Crystal record: Be2YN2Cl (P-6m2)

Be2YN2Cl was modelled from Be2ScN2Cl (P-6m2; itself a randomly generated crystal) by replacing Sc by Y.

PBE: plane-wave DFT (Quantum ESPRESSO), gave the structure
G0W0@LDA: many-body GW (ABINIT), at the PBE geometry
SevenNet-l3i5+D3(BJ): machine-learned potential, relaxed for itself

Computing times, on virtual CPUs of a shared server
Method | k-points | One run
PBE (Quantum ESPRESSO) | 9×9×3 | 72 s on 1 CPU
r2SCAN (GPAW) | 9×9×3 | not given
HSE06 (VASP) | 5×5×2 | not given
G0W0@LDA (ABINIT) | 4×4×2 | not given
SevenNet-l3i5+D3(BJ) | n/a | under 1 s on 1 CPU
One run is the wall time to compute the 6-atom cell from scratch, at fixed geometry with those k-points, plus any analysis of its bands, orbitals and charges, which differs between methods.

The G0W0@LDA k-mesh misses a band edge, which was reached by a step of 0.25 eV along the PBE bands. In PBE, the conduction edge lies off the points of symmetry and was only roughly located, which at times puts the electron mass 10% or more off.

The crystal is hexagonal (P-6m2). Its primitive cell in JSON:
{"lattice_angstrom": [[3.1255, 0.0, 0.0], [-1.5627, 2.7068, 0.0], [0.0, 0.0, 8.4349]], "species": ["Be", "Be", "N", "N", "Cl", "Y"], "fractional": [[0.0, 0.0, 0.2372], [0.0, 0.0, 0.7628], [0.3333, 0.6667, 0.3168], [0.3333, 0.6667, 0.6832], [0.0, 0.0, 0.0], [0.6667, 0.3333, 0.5]]}

Property | Method and value
Band gap (eV) | PBE gives 1.08, G0W0@LDA gives 2.78
Formation energy (eV/atom) | PBE gives −0.962, SevenNet-l3i5+D3(BJ) gives −1.092
Volume per atom (Å³) | PBE gives 11.89, SevenNet-l3i5+D3(BJ) gives 11.60
Bulk modulus (GPa) | SevenNet-l3i5+D3(BJ) gives 140
Harmonic-mean electron mass (m_e) | PBE gives 1.057
Mean electronic permittivity | PBE gives 6.24

In PBE the gap is indirect; the valence edge is mainly Cl p; the conduction edge is mainly Y d.

At 0 K, PBE finds it unstable, with imaginary vibration at the zone centre (down to 34i cm⁻¹).